Relaxed structures: Mg(0001) on Ta2C(0001) (anti-CdI2 structure)

The metal film is strained to fit the substrate, and the learned potential PET-MAD placed it. DFT then relaxed the substrate's upper half and the film's two nearest planes, with the rest of the film rigid.

The strained film alone (48 Mg atoms), relaxed in r2SCAN+rVV10:
48
Lattice="3.1028 -10.7485 0 10.8599 -2.6871 0 0 0 28.6862" pbc="T T F"
Mg 12.45 -12.34 15.059
Mg 4.622 -10.083 15.097
Mg 10.488 -4.423 15.272
Mg 6.2 -7.45 15.442
Mg 3.301 -6.94 15.409
Mg 7.748 -10.001 15.478
Mg 10.948 -9.725 15.471
Mg 9.14 -7.158 15.494
Mg 7.336 -4.46 15.484
Mg 1.353 -4.372 15.454
Mg 3.088 -2.014 15.457
Mg 6.287 -1.672 15.483
Mg 4.504 -9.258 18.008
Mg 5.268 -6.183 18.013
Mg 3.014 -4.032 17.996
Mg 9.159 -2.332 17.995
Mg 0.806 -1.783 18.033
Mg 6.896 -11.547 18.109
Mg 9.886 -10.763 18.118
Mg 12.915 -9.87 18.1
Mg 7.629 -8.426 18.115
Mg 10.734 -7.637 18.116
Mg 8.507 -5.416 18.094
Mg 6.059 -3.166 18.09
Mg 10.453 -12.523 20.642
Mg 5.023 -11.179 20.642
Mg 8.126 -10.284 20.642
Mg 11.229 -9.388 20.642
Mg 2.696 -8.94 20.642
Mg 5.799 -8.044 20.642
Mg 8.902 -7.149 20.642
Mg 3.472 -5.805 20.642
Mg 6.575 -4.909 20.642
Mg 9.678 -4.014 20.642
Mg 1.145 -3.566 20.642
Mg 4.248 -2.67 20.642
Mg 12.263 -12.971 23.205
Mg 6.833 -11.627 23.205
Mg 9.936 -10.731 23.205
Mg 4.506 -9.388 23.205
Mg 7.609 -8.492 23.205
Mg 10.712 -7.596 23.205
Mg 2.179 -7.148 23.205
Mg 5.282 -6.253 23.205
Mg 8.385 -5.357 23.205
Mg 2.955 -4.014 23.205
Mg 6.058 -3.118 23.205
Mg 0.628 -1.774 23.205

The substrate's slab alone (26 C and 52 Ta atoms), relaxed in r2SCAN+rVV10:
78
Lattice="3.1028 -10.7485 0 10.8599 -2.6871 0 0 0 28.6862" pbc="T T F"
Ta 12.413 -12.541 5.5
Ta 4.656 -9.853 5.5
Ta 7.758 -9.854 5.5
Ta 10.861 -9.854 5.5
Ta 3.104 -7.166 5.5
Ta 6.207 -7.166 5.5
Ta 9.31 -7.166 5.5
Ta 1.553 -4.479 5.5
Ta 4.656 -4.479 5.5
Ta 7.758 -4.479 5.5
Ta 10.861 -4.479 5.5
Ta 3.104 -1.792 5.5
Ta 6.207 -1.792 5.5
C 6.206 -10.749 6.71
C 9.309 -10.749 6.71
C 12.412 -10.749 6.71
C 4.655 -8.062 6.71
C 7.758 -8.062 6.71
C 10.861 -8.062 6.71
C 3.103 -5.375 6.71
C 6.206 -5.375 6.71
C 9.309 -5.375 6.71
C 1.552 -2.687 6.71
C 4.655 -2.688 6.71
C 7.758 -2.688 6.71
C 0.001 0 6.71
Ta 7.757 -11.644 7.956
Ta 10.86 -11.644 7.956
Ta 3.103 -8.957 7.956
Ta 6.206 -8.957 7.956
Ta 9.309 -8.957 7.956
Ta 12.411 -8.957 7.956
Ta 4.654 -6.27 7.956
Ta 7.757 -6.27 7.956
Ta 10.86 -6.27 7.956
Ta 3.103 -3.583 7.956
Ta 6.206 -3.583 7.956
Ta 9.309 -3.583 7.956
Ta 1.551 -0.896 7.956
Ta 12.413 -12.539 10.43
Ta 4.656 -9.852 10.43
Ta 7.759 -9.852 10.43
Ta 10.861 -9.852 10.43
Ta 3.104 -7.165 10.43
Ta 6.207 -7.165 10.43
Ta 9.31 -7.165 10.43
Ta 1.553 -4.478 10.43
Ta 4.656 -4.478 10.43
Ta 7.759 -4.478 10.43
Ta 10.861 -4.478 10.43
Ta 3.104 -1.791 10.43
Ta 6.207 -1.791 10.43
C 3.104 -10.748 11.673
C 6.207 -10.748 11.673
C 9.31 -10.748 11.673
C 12.413 -10.748 11.673
C 4.656 -8.061 11.673
C 7.758 -8.061 11.673
C 10.861 -8.061 11.673
C 3.104 -5.373 11.673
C 6.207 -5.373 11.673
C 9.31 -5.373 11.673
C 1.553 -2.686 11.673
C 4.656 -2.686 11.673
C 7.758 -2.686 11.673
Ta 7.758 -11.643 12.883
Ta 10.861 -11.643 12.883
Ta 3.104 -8.956 12.883
Ta 6.207 -8.956 12.883
Ta 9.31 -8.956 12.883
Ta 12.413 -8.956 12.883
Ta 4.656 -6.269 12.883
Ta 7.758 -6.269 12.883
Ta 10.861 -6.269 12.883
Ta 3.104 -3.582 12.883
Ta 6.207 -3.582 12.883
Ta 9.31 -3.582 12.883
Ta 1.553 -0.895 12.883

The strained film alone (48 Mg atoms), relaxed in r2SCAN+rVV10:
48
Lattice="3.1028 -10.7485 0 10.8599 -2.6871 0 0 0 28.6862" pbc="T T F"
Mg 13.327 -11.804 15.072
Mg 7.897 -10.46 15.072
Mg 11 -9.565 15.072
Mg 5.57 -8.221 15.072
Mg 8.673 -7.325 15.072
Mg 11.775 -6.43 15.072
Mg 3.243 -5.982 15.072
Mg 6.346 -5.086 15.072
Mg 9.448 -4.19 15.072
Mg 4.018 -2.847 15.072
Mg 7.121 -1.951 15.072
Mg 1.691 -0.608 15.072
Mg 9.709 -10.907 17.658
Mg 12.812 -10.011 17.658
Mg 4.279 -9.563 17.658
Mg 7.382 -8.668 17.658
Mg 10.485 -7.772 17.658
Mg 5.055 -6.429 17.658
Mg 8.157 -5.533 17.658
Mg 11.26 -4.637 17.658
Mg 2.728 -4.189 17.658
Mg 5.83 -3.294 17.658
Mg 8.933 -2.398 17.658
Mg 3.503 -1.054 17.658
Mg 13.328 -11.803 20.24
Mg 7.898 -10.46 20.24
Mg 11.001 -9.564 20.24
Mg 5.571 -8.221 20.24
Mg 8.674 -7.325 20.24
Mg 11.777 -6.429 20.24
Mg 3.244 -5.981 20.24
Mg 6.347 -5.086 20.24
Mg 9.45 -4.19 20.24
Mg 4.02 -2.846 20.24
Mg 7.122 -1.951 20.24
Mg 1.693 -0.607 20.24
Mg 9.708 -10.908 22.803
Mg 12.811 -10.012 22.803
Mg 4.278 -9.564 22.803
Mg 7.381 -8.668 22.803
Mg 10.484 -7.773 22.803
Mg 5.054 -6.429 22.803
Mg 8.157 -5.534 22.803
Mg 11.26 -4.638 22.803
Mg 2.727 -4.19 22.803
Mg 5.83 -3.294 22.803
Mg 8.932 -2.399 22.803
Mg 3.503 -1.055 22.803
